Relaxed structures from a DFT study of a regular Ga-O bond near the interface of amorphous HfO2 on amorphous InGa3Zn2O8

They can include metastable forms and reference structures, such as a clean host or a free molecule. Learned potentials proposed many of the starting structures, and made any amorphous part.

A reaction's end (Ga30H3Hf40In10NO160Zn20), relaxed in r2SCAN:
264
Lattice="11 0 0 0 11 0 0 0 25.96" pbc="T T T"
O 6.253 8.434 0.008
Ga 0.875 4.842 0.179
O 0.637 1.336 0.379
Ga 1.805 9.373 0.549
O 4.277 0.005 0.655
O 4.509 5.748 0.749
O 10.285 5.842 0.929
O 0.471 8.12 0.854
O 3.432 8.469 0.909
Zn 4.787 1.897 0.986
In 9.748 2.462 1.086
O 7.724 9.973 1.293
Zn 7.305 0.865 1.687
O 1.831 5.536 1.661
O 7.175 5.872 1.698
Zn 7.081 7.988 1.757
In 9.809 9.815 1.796
O 1.072 10.396 1.941
Ga 1.418 1.319 2.12
O 6.235 2.643 2.133
Zn 5.704 4.588 2.074
Ga 4.502 9.791 2.081
O 3.17 2.05 2.168
Ga 0.511 6.797 2.26
O 9.013 7.785 2.329
O 9.351 0.874 2.446
O 0.599 3.066 2.355
Ga 8.887 5.648 2.527
In 3.467 6.782 2.466
O 8.917 3.756 2.553
Zn 2.63 3.861 2.69
O 5.231 8.101 2.843
O 5.78 0.081 2.942
O 1.714 7.882 3.145
O 4.231 4.914 3.376
O 10.587 5.833 3.549
O 3.367 10.188 3.489
Zn 7.561 2.896 3.616
Zn 4.068 1.038 3.699
Ga 1.52 9.693 3.718
Ga 0.14 4.095 3.854
O 1.175 0.803 4.049
O 10.299 9.669 3.957
O 8.171 6.083 4.289
Ga 6.748 10.697 4.438
In 10.082 0.82 4.476
In 9.047 7.989 4.474
O 1.872 4.28 4.554
Ga 5.445 7.934 4.694
O 7.095 8.935 4.684
O 8.013 1.033 4.894
O 3.448 6.916 4.857
O 10.223 2.994 5.008
O 6.604 3.597 5.087
O 3.679 2.051 5.228
Ga 3.435 5.071 5.151
Ga 7.191 5.236 5.542
O 1.599 9.357 5.571
O 5.874 6.486 5.701
O 5.842 0.319 5.914
In 1.884 1.369 5.979
Ga 2.728 8.053 6.085
Zn 5.048 2.969 6.157
O 4.539 8.747 6.295
O 9.708 7.969 6.441
O 10.803 0.392 6.526
Ga 7.439 1.194 6.719
Zn 10.997 9.379 6.655
Ga 10.394 3.459 6.773
O 4.05 4.587 6.831
Ga 4.694 10.452 7.033
O 10.483 5.21 7.25
O 2.994 0.107 7.342
O 1.016 2.738 7.296
O 7.896 5.253 7.271
Zn 5.591 7.283 7.39
O 6.292 2.384 7.549
O 9.053 2.38 7.555
Ga 9.079 6.682 7.594
O 1.981 7.475 7.66
O 8.29 10.834 7.727
Ga 9.913 0.686 8.178
Zn 0.891 5.917 8.225
O 7.358 7.719 8.18
O 5.742 10.47 8.525
O 0.348 9.899 8.632
In 7.644 3.68 8.679
Ga 4.149 4.723 8.773
Ga 7.394 9.499 8.774
Ga 2.153 10.433 8.846
O 4.486 6.732 8.875
Zn 1.714 2.726 9.008
Zn 5.459 1.547 9.116
O 3.724 2.91 9.086
O 10.172 6.972 9.177
Ga 2.777 7.456 9.397
O 5.948 4.695 9.543
O 3.401 9.243 9.487
O 2.306 5.523 9.554
O 1.925 0.846 9.961
O 9.932 1.096 10.014
Ga 10.666 8.768 9.987
O 7.14 2.118 10.066
In 6.297 6.71 10.12
O 8.889 9.48 10.06
O 6.343 8.901 10.412
O 8.746 4.266 10.467
Ga 9.531 5.935 10.639
O 1.291 7.894 10.568
Ga 4.782 9.934 10.615
O 4.803 0.743 10.707
O 1.099 3.23 10.744
Ga 8.313 1.015 10.943
In 3.344 2.106 11.13
O 8.156 7.037 11.06
Zn 0.493 0.51 11.162
Ga 1.819 4.897 11.416
Zn 7.165 3.446 11.607
O 3.545 4.15 11.56
Ga 7.866 8.988 11.597
O 10.889 5.362 11.717
O 0.037 9.648 11.803
O 5.264 6.629 11.927
In 10.331 3.14 12.041
O 7.539 10.844 12.109
O 4.342 9.364 12.299
O 8.451 2.148 12.463
Ga 4.786 5.013 12.533
Ga 1.12 8.08 12.472
H 7.694 6.303 12.565
O 2.084 6.384 12.767
O 2.97 1.127 12.918
O 0.151 1.316 12.904
O 5.995 3.742 13.05
Zn 5.629 8.184 13.126
O 1.361 3.855 13.278
O 7.503 8.553 13.303
H 8.31 5.015 13.425
O 10.61 7.465 13.446
Zn 10.383 10.415 13.441
N 7.88 5.931 13.494
Zn 3.371 10.307 13.569
O 9.835 4.046 13.914
Hf 0.202 5.556 13.903
H 7.03 5.811 14.025
O 2.124 8.647 14.029
Hf 7.41 0.82 14.054
Hf 1.772 2.139 14.099
O 4.286 5.273 14.328
Zn 8.829 7.518 14.345
O 8.886 10.691 14.647
Hf 3.172 6.935 14.651
O 5.721 1.828 14.916
O 4.949 7.896 14.921
O 0.333 10.488 15.111
Hf 5.28 3.752 15.229
O 6.2 10.448 15.239
O 8.532 2.083 15.329
O 1.652 5.71 15.325
O 3.102 10.758 15.43
O 3.193 2.876 15.469
O 7.077 4.751 15.735
O 10.057 5.851 15.677
O 0.699 1.911 15.797
Hf 9.009 4.04 15.845
Hf 9.992 0.776 16.061
O 8.048 7.848 16.093
Hf 1.562 9.378 16.155
Hf 4.763 0.536 16.278
Hf 6.231 8.695 16.365
O 2.763 7.654 16.568
O 0.022 8.022 16.793
O 10.986 3.962 17.018
Hf 0.64 6.089 17.057
Hf 1.915 2.925 17.184
O 5.226 3.958 17.231
O 4.822 9.751 17.54
O 9.995 10.327 17.498
O 5.519 7.141 17.587
O 6.087 1.156 17.69
O 3.54 1.707 17.834
O 9.616 1.794 17.849
O 8.465 4.22 17.79
Hf 9.13 8.405 17.755
Hf 6.802 5.481 17.854
O 2.134 10.03 17.907
O 2.176 4.784 17.997
O 7.41 9.536 17.98
Hf 3.698 8.035 18.404
O 1.107 1.718 18.636
O 8.229 6.752 18.684
Hf 5.284 2.725 18.87
Hf 10.121 3.584 18.906
O 10.777 5.697 18.909
O 1.718 7.485 19.027
Hf 10.181 0.391 19.214
Hf 2.725 0.417 19.324
Hf 6.566 10.941 19.29
O 6.194 4.607 19.546
O 3.886 6.354 19.624
O 10.138 8.354 19.562
O 6.986 2.024 19.853
Hf 1.823 5.584 19.912
O 4.689 0.888 19.988
O 3.454 9.379 20.025
O 8.472 10.765 20.118
O 0.835 10.7 20.193
O 0.799 3.856 20.325
O 8.947 4.463 20.327
O 9.936 2.022 20.44
O 4.17 3.399 20.451
Hf 9.464 6.45 20.453
Hf 0.941 8.7 20.52
O 6.213 9.744 20.945
O 2.412 1.513 21.143
Hf 4.751 5.294 21.201
Hf 7.588 3.291 21.277
O 0.415 6.726 21.285
O 8.077 7.658 21.332
Hf 0.618 2.239 21.509
O 2.693 5.585 21.744
Hf 8.163 9.602 21.817
Hf 4.429 9.032 21.855
Hf 4.221 1.988 22.034
O 6.637 4.909 22.05
O 5.304 7.165 22
O 10.309 9.411 21.954
O 2.321 8.416 22.092
O 6.226 2.144 22.516
O 9.135 5.728 22.535
O 4.28 10.944 22.53
O 8.708 2.786 22.903
O 4.241 3.961 22.919
Hf 7.244 6.686 22.977
O 0.522 3.44 23.106
Hf 1.659 6.756 23.071
O 0.455 0.918 23.227
O 7.153 8.739 23.459
O 8.709 10.742 23.482
Hf 9.712 4.31 23.811
Hf 10.709 10.136 23.752
O 3.195 1.696 24.019
O 0.401 8.2 23.991
O 4.256 8.901 24.014
Hf 7.116 2.223 24.4
O 3.107 6.344 24.414
O 0.317 5.775 24.49
O 5.794 5.972 24.487
Hf 3.948 10.839 24.558
O 6.095 0.319 24.7
Hf 1.295 2.157 24.665
Hf 4.152 4.484 24.799
O 8.419 6.747 24.785
O 1.921 10.311 24.948
O 8.059 3.975 25.003
Hf 7.516 9.951 25.125
O 5.447 3.017 25.408
Hf 10.207 7.345 25.381
Hf 4.628 7.455 25.373
O 10.691 3.488 25.506
O 2.343 3.808 25.481
O 9.631 9.43 25.489
Zn 7.244 5.504 25.8
O 8.23 1.327 25.877

A reaction's end (Ga30H3Hf40In10NO160Zn20), relaxed in r2SCAN:
264
Lattice="11 0 0 0 11 0 0 0 25.96" pbc="T T T"
O 6.309 8.363 0.007
Ga 0.88 4.817 0.21
O 0.61 1.285 0.342
Ga 1.83 9.309 0.544
O 4.529 5.719 0.737
O 4.298 10.959 0.656
O 0.585 7.983 0.802
O 3.472 8.431 0.908
Zn 4.772 1.864 0.968
O 10.283 5.8 0.96
In 9.706 2.419 1.059
O 7.695 9.929 1.346
Zn 7.279 0.825 1.727
O 1.845 5.481 1.698
O 7.19 5.842 1.705
Zn 7.093 7.942 1.78
In 9.788 9.802 1.821
O 1.041 10.332 1.915
Ga 1.395 1.275 2.081
O 3.153 1.994 2.139
O 6.226 2.589 2.142
Zn 5.724 4.541 2.063
Ga 4.516 9.747 2.085
O 0.595 3.022 2.34
Ga 0.524 6.753 2.28
O 9.058 7.756 2.317
O 9.344 0.848 2.455
O 8.906 3.701 2.549
Ga 8.909 5.587 2.515
In 3.485 6.734 2.451
Zn 2.638 3.801 2.679
O 5.25 8.057 2.841
O 5.776 0.037 2.985
O 1.722 7.845 3.161
O 4.251 4.839 3.353
O 3.359 10.156 3.468
Zn 7.561 2.848 3.623
O 10.599 5.78 3.567
Zn 4.075 1.006 3.671
Ga 1.52 9.666 3.704
Ga 0.161 4.042 3.85
O 1.184 0.761 4.022
O 10.302 9.627 3.975
O 8.176 6.03 4.273
In 10.09 0.773 4.477
In 9.055 7.932 4.467
Ga 6.742 10.639 4.478
O 1.891 4.212 4.563
Ga 5.474 7.861 4.686
O 7.111 8.876 4.682
O 3.51 6.843 4.803
O 8.025 0.954 4.928
O 10.232 2.929 4.986
O 6.637 3.53 5.117
Ga 3.48 4.987 5.125
O 3.724 2.067 5.176
Ga 7.225 5.174 5.548
O 1.613 9.31 5.553
O 5.928 6.441 5.721
In 1.927 1.384 5.926
O 5.871 0.231 5.988
Ga 2.75 7.993 5.995
Zn 5.089 2.894 6.192
O 4.553 8.676 6.275
O 10.838 0.338 6.505
O 9.672 7.918 6.452
Zn 0.006 9.303 6.619
Ga 7.483 1.102 6.759
Ga 10.383 3.365 6.755
O 4.104 4.549 6.816
Ga 4.707 10.349 7.088
O 10.512 5.135 7.154
O 3.036 0.122 7.268
O 1.035 2.71 7.279
O 7.939 5.164 7.272
Zn 5.598 7.232 7.394
O 2.003 7.345 7.535
O 6.321 2.291 7.591
O 9.063 2.284 7.551
Ga 9.144 6.564 7.574
O 8.329 10.734 7.785
Zn 0.986 5.763 8.06
Ga 9.978 0.581 8.164
O 7.33 7.591 8.313
O 0.369 9.818 8.584
O 5.785 10.297 8.58
In 7.662 3.591 8.705
Ga 2.148 10.445 8.745
Ga 4.194 4.688 8.762
Ga 7.461 9.395 8.834
O 4.51 6.704 8.907
Zn 1.722 2.696 8.998
O 3.769 2.891 9.055
O 10.202 6.856 9.145
Zn 5.534 1.442 9.15
O 3.429 9.207 9.2
Ga 2.775 7.432 9.268
O 2.347 5.45 9.428
O 6.007 4.68 9.539
O 1.959 0.838 9.874
O 10.051 0.996 9.965
Ga 10.785 8.717 10.018
O 7.193 2.002 10.131
In 6.303 6.692 10.133
O 8.947 9.146 10.067
O 8.867 4.146 10.398
Ga 9.721 5.752 10.533
O 1.383 7.797 10.496
Ga 4.695 9.848 10.518
O 4.712 0.655 10.631
O 6.404 8.88 10.596
O 1.275 3.205 10.802
Ga 8.499 1.015 10.971
In 3.391 2.198 11.071
Zn 0.627 0.482 11.166
Ga 1.94 4.976 11.301
O 8.261 6.723 11.255
O 3.67 4.283 11.501
O 0.087 5.353 11.633
Zn 7.299 3.42 11.692
Ga 7.987 8.922 11.693
O 0.217 9.633 11.745
O 3.722 9.173 11.978
H 8.044 6.306 12.102
O 5.55 6.696 12.068
In 10.445 3.131 12.173
O 8.363 10.657 12.204
Ga 1.422 8.195 12.426
O 8.543 2.139 12.454
Ga 4.864 5.103 12.581
O 2.225 6.391 12.751
O 0.227 1.262 12.9
O 3.137 1.34 12.887
Zn 5.303 8.467 12.997
O 6.073 3.806 13.056
O 5.848 10.46 13.064
Zn 10.209 10.514 13.318
O 1.214 3.742 13.447
O 10.827 7.521 13.366
Zn 3.861 10.62 13.362
N 7.944 8.189 13.455
O 9.562 4.462 13.621
H 7.383 7.358 13.631
Hf 0.273 5.609 13.816
Hf 7.14 0.605 14.052
O 2.193 8.627 14.132
H 7.606 8.906 14.087
Hf 1.837 2.026 14.2
O 4.271 5.276 14.335
Hf 3.199 6.955 14.72
O 8.737 10.688 14.771
Zn 9.563 7.835 14.868
O 5.001 7.977 14.868
O 5.654 1.806 14.971
O 0.192 10.464 15.042
Hf 5.299 3.768 15.194
O 3.081 10.949 15.231
O 8.635 2.243 15.292
O 1.661 5.739 15.316
O 3.156 2.947 15.519
Hf 8.867 4.207 15.595
O 7.003 4.933 15.574
O 10.098 5.944 15.584
O 6.25 10.486 15.586
O 0.722 1.821 15.889
Hf 1.608 9.523 15.995
Hf 9.896 0.841 16.056
O 8.029 7.922 16.172
Hf 4.694 0.546 16.392
Hf 6.168 8.676 16.481
O 2.667 7.686 16.607
O 10.91 8.118 16.656
O 0.024 4.044 16.951
Hf 0.661 6.194 17.027
Hf 1.872 3 17.201
O 5.324 3.92 17.188
O 4.669 9.72 17.532
O 8.458 4.324 17.601
O 5.411 7.109 17.593
O 9.849 10.405 17.558
O 6.037 1.145 17.791
Hf 6.786 5.521 17.833
O 2.086 10.213 17.792
O 3.511 1.768 17.883
O 9.557 1.854 17.868
Hf 9.051 8.505 17.86
O 2.176 4.869 18.017
O 7.278 9.509 18.156
Hf 3.608 8.062 18.424
O 1.044 1.822 18.707
O 8.162 6.797 18.715
Hf 10.061 3.654 18.785
O 10.733 5.768 18.845
Hf 5.269 2.775 18.889
O 1.633 7.551 19.008
Hf 10.142 0.486 19.239
Hf 2.656 0.468 19.337
Hf 6.548 0.002 19.422
O 6.072 4.709 19.494
O 10.104 8.377 19.6
O 3.814 6.446 19.696
O 6.963 2.089 19.896
Hf 1.769 5.641 19.915
O 3.359 9.424 20.033
O 4.653 0.915 20.051
O 8.819 4.492 20.157
O 0.795 10.721 20.164
O 8.463 10.815 20.205
O 0.701 3.951 20.314
Hf 9.438 6.432 20.416
O 9.842 2.113 20.485
O 4.137 3.416 20.457
Hf 0.901 8.738 20.566
O 6.207 9.764 21.059
O 2.354 1.58 21.168
Hf 4.729 5.295 21.189
Hf 7.686 3.273 21.33
O 0.386 6.746 21.288
O 8.097 7.652 21.355
Hf 0.565 2.349 21.505
O 2.65 5.556 21.751
Hf 4.383 9.018 21.859
Hf 8.182 9.59 21.873
Hf 4.203 1.984 22.025
O 6.625 4.871 22.015
O 5.318 7.161 22.02
O 10.327 9.444 21.984
O 2.303 8.398 22.119
O 9.111 5.585 22.41
O 6.225 2.127 22.527
O 4.195 10.928 22.525
O 4.234 3.955 22.917
Hf 7.256 6.63 22.939
O 8.699 2.785 23.012
O 0.471 3.484 23.135
Hf 1.641 6.722 23.079
O 0.444 0.929 23.222
O 7.293 8.652 23.549
O 8.725 10.735 23.538
Hf 10.725 10.146 23.792
Hf 9.64 4.382 23.925
O 3.18 1.689 24.046
O 0.346 8.172 23.982
O 4.299 8.89 24.008
Hf 7.101 2.164 24.411
O 3.123 6.337 24.405
O 0.332 5.764 24.528
O 5.82 5.934 24.478
Hf 1.267 2.172 24.646
Hf 3.929 10.828 24.553
O 6.072 0.268 24.671
O 8.547 6.428 24.694
Hf 4.144 4.458 24.797
O 1.918 10.244 24.939
O 8.056 3.848 25.161
Hf 7.519 9.949 25.175
O 5.428 2.981 25.41
Hf 10.209 7.328 25.406
Hf 4.66 7.43 25.352
O 10.693 3.471 25.534
O 2.341 3.801 25.49
O 9.634 9.38 25.552
Zn 7.21 5.435 25.812
O 8.196 1.2 25.89

A reaction's end (Ga30H3Hf40In10NO160Zn20), relaxed in r2SCAN:
264
Lattice="11 0 0 0 11 0 0 0 25.96" pbc="T T T"
Ga 0.861 4.904 0.199
O 0.622 1.397 0.416
Ga 1.799 9.389 0.564
O 4.261 0.036 0.655
O 4.497 5.788 0.715
O 0.615 8.008 0.775
O 3.453 8.511 0.913
Zn 4.725 1.933 1.004
O 10.243 5.859 0.963
In 9.709 2.538 1.139
O 7.67 10.033 1.323
Zn 7.262 0.927 1.717
O 1.806 5.556 1.694
O 7.173 5.927 1.668
Zn 7.081 8.023 1.778
In 9.757 9.918 1.841
O 0.98 10.397 1.925
Zn 5.728 4.617 2.045
O 6.184 2.656 2.141
Ga 4.491 9.824 2.099
Ga 1.351 1.363 2.168
O 3.111 2.08 2.185
Ga 0.453 6.808 2.293
O 9.069 7.875 2.287
In 3.433 6.835 2.432
O 9.314 0.942 2.475
O 0.52 3.1 2.473
Ga 8.852 5.623 2.535
O 8.78 3.753 2.601
Zn 2.565 3.896 2.682
O 5.244 8.129 2.835
O 5.722 0.112 2.973
O 1.635 7.911 3.174
O 4.248 4.928 3.297
O 3.296 10.223 3.451
O 10.511 5.833 3.583
Zn 3.998 1.06 3.724
Zn 7.441 2.88 3.694
Ga 1.449 9.735 3.718
Ga 0.143 4.142 4.043
O 10.247 9.752 4.006
O 1.137 0.814 4.064
O 8.02 6.197 4.195
In 9.024 8.033 4.444
In 10.032 0.918 4.531
O 1.915 4.407 4.539
Ga 6.679 10.678 4.458
O 3.511 6.98 4.721
Ga 5.451 7.874 4.703
O 7.062 8.924 4.701
O 7.929 1.036 4.874
Ga 3.558 5.125 5.046
O 6.49 3.674 5.134
O 3.624 2.1 5.246
O 10.253 2.999 5.168
Ga 7.217 5.289 5.54
O 1.601 9.389 5.559
O 5.769 6.393 5.76
O 5.787 0.286 5.949
In 1.831 1.397 6.014
Ga 2.729 8.066 5.984
Zn 4.982 2.958 6.228
O 4.517 8.73 6.281
O 9.699 7.986 6.395
O 10.826 0.375 6.559
Zn 10.99 9.37 6.609
Ga 7.401 1.141 6.733
O 10.943 5.258 6.737
O 3.663 4.66 6.859
Ga 10.3 3.509 7.038
O 8.284 5.18 7.038
Ga 4.647 10.416 7.071
O 2.953 0.107 7.338
O 1.048 2.823 7.339
O 8.936 2.168 7.429
Zn 1.731 5.234 7.353
Ga 9.655 6.443 7.355
Zn 5.385 7.224 7.447
O 2.043 7.267 7.471
O 6.257 2.349 7.555
O 8.217 10.691 7.716
Ga 9.825 0.581 8.144
O 7.122 7.617 8.235
In 7.705 3.742 8.568
O 0.311 9.757 8.613
O 5.668 10.347 8.579
Ga 7.337 9.362 8.748
Ga 2.084 10.376 8.802
Ga 4.106 4.693 8.86
O 9.83 3.99 8.979
O 5.949 4.765 9.038
O 4.391 6.714 9.028
Zn 1.672 2.602 9.059
O 3.727 2.851 9.076
O 10.051 6.915 9.132
Zn 5.467 1.645 9.171
Ga 2.627 7.342 9.272
O 2.265 5.362 9.426
O 3.294 9.158 9.419
Ga 10.62 8.582 9.934
O 1.887 0.752 9.963
O 9.89 0.937 9.976
In 6.418 6.61 10.016
O 7.118 2.415 10.128
O 8.855 9.259 10.08
Ga 9.85 5.387 10.167
O 1.239 7.739 10.539
O 6.384 8.867 10.494
Ga 4.743 9.865 10.463
O 4.814 0.688 10.664
O 8.058 5.321 10.672
Ga 8.34 1.315 10.901
O 1.355 3.088 10.883
Zn 0.449 0.343 11.128
In 3.366 2.078 11.134
Ga 1.918 4.895 11.295
O 3.689 4.203 11.453
O 10.95 5.15 11.64
Ga 7.818 9.377 11.605
Zn 7.348 3.785 11.704
O 0.011 9.534 11.805
O 5.576 6.502 11.919
O 7.555 0.149 12.122
O 4.338 9.271 12.192
O 8.707 2.47 12.284
In 10.694 3.001 12.269
Ga 1.14 8.022 12.429
H 7.757 6.216 12.521
Ga 4.87 4.978 12.557
O 2.116 6.309 12.735
O 0.339 1.105 12.958
O 3.215 1.137 12.951
Zn 5.691 8.141 13.006
O 6.079 3.711 13.142
O 7.606 8.536 13.141
O 1.465 3.695 13.447
H 8.604 5.092 13.381
N 8.048 5.942 13.447
O 10.68 7.377 13.434
Zn 3.454 10.257 13.494
Zn 10.41 10.313 13.47
Hf 0.305 5.498 13.909
O 9.952 4.013 14.016
H 7.235 5.707 14.003
O 2.156 8.633 13.987
Hf 7.353 0.855 14.149
Hf 1.958 1.948 14.224
O 4.301 5.278 14.317
Zn 8.906 7.558 14.31
Hf 3.212 6.96 14.641
O 8.878 10.734 14.622
O 5.004 7.921 14.836
O 5.723 1.862 15.023
O 0.275 10.419 15.171
O 6.191 10.489 15.212
O 8.52 2.114 15.34
Hf 5.324 3.795 15.261
O 1.702 5.737 15.345
O 3.033 10.888 15.325
O 3.264 2.849 15.561
O 7.105 4.821 15.743
O 10.089 5.888 15.679
O 0.744 1.847 15.867
Hf 9.043 4.079 15.872
O 8.091 7.969 16.028
Hf 9.991 0.787 16.07
Hf 1.598 9.398 16.164
Hf 4.704 0.577 16.322
Hf 6.229 8.716 16.338
O 2.808 7.689 16.553
O 0.05 8.064 16.823
O 10.995 3.977 17.017
Hf 0.642 6.125 17.057
Hf 1.907 2.95 17.225
O 5.269 3.982 17.264
O 4.757 9.745 17.42
O 9.935 10.37 17.53
O 5.538 7.16 17.556
O 6.057 1.146 17.726
O 8.472 4.239 17.802
Hf 9.118 8.449 17.753
O 3.533 1.724 17.88
O 9.628 1.829 17.858
Hf 6.81 5.495 17.877
O 2.125 10.131 17.882
O 2.177 4.816 18.012
O 7.357 9.543 18.006
Hf 3.719 8.044 18.41
O 1.098 1.785 18.695
O 8.233 6.786 18.66
Hf 5.293 2.754 18.908
Hf 10.134 3.612 18.923
O 10.784 5.729 18.902
O 1.738 7.533 19.033
Hf 10.199 0.439 19.233
Hf 6.593 10.985 19.345
Hf 2.726 0.456 19.373
O 6.2 4.635 19.576
O 3.903 6.375 19.62
O 10.134 8.384 19.561
O 7.004 2.058 19.866
Hf 1.827 5.625 19.92
O 4.695 0.931 20.032
O 3.514 9.419 19.995
O 8.494 10.8 20.137
O 0.852 10.714 20.187
O 8.934 4.492 20.304
O 0.787 3.917 20.355
Hf 9.466 6.475 20.447
O 9.933 2.061 20.472
O 4.159 3.438 20.462
Hf 0.915 8.725 20.535
O 6.234 9.805 21.003
O 2.388 1.571 21.171
Hf 4.752 5.327 21.225
Hf 7.603 3.328 21.306
O 0.412 6.76 21.284
O 8.086 7.699 21.32
Hf 0.6 2.316 21.561
O 2.694 5.637 21.749
Hf 4.427 9.073 21.864
Hf 8.191 9.636 21.851
O 5.318 7.212 21.993
O 10.324 9.472 21.963
Hf 4.208 2.032 22.06
O 6.635 4.937 22.067
O 2.323 8.456 22.085
O 6.219 2.18 22.521
O 9.139 5.734 22.474
O 4.238 10.985 22.535
O 4.233 4.005 22.929
O 8.694 2.858 22.95
Hf 7.266 6.715 22.961
Hf 1.652 6.797 23.087
O 0.481 3.509 23.154
O 0.451 0.971 23.256
O 7.241 8.744 23.503
O 8.728 10.784 23.513
Hf 10.72 10.181 23.783
Hf 9.661 4.413 23.888
O 3.17 1.741 24.042
O 0.357 8.228 23.972
O 4.271 8.946 24.014
Hf 7.098 2.247 24.422
O 3.114 6.4 24.404
O 0.321 5.823 24.517
O 5.8 6.014 24.467
Hf 3.919 10.88 24.569
O 6.07 0.342 24.682
Hf 1.267 2.222 24.702
O 8.499 6.6 24.726
Hf 4.14 4.53 24.819
O 1.893 10.327 24.955
O 8.044 3.956 25.092
Hf 7.516 10.021 25.161
O 5.419 3.046 25.419
Hf 10.205 7.397 25.415
Hf 4.653 7.5 25.368
O 2.331 3.865 25.499
O 9.64 9.454 25.54
O 10.673 3.54 25.552
Zn 7.214 5.527 25.789
O 8.205 1.313 25.88
O 6.303 8.443 25.949
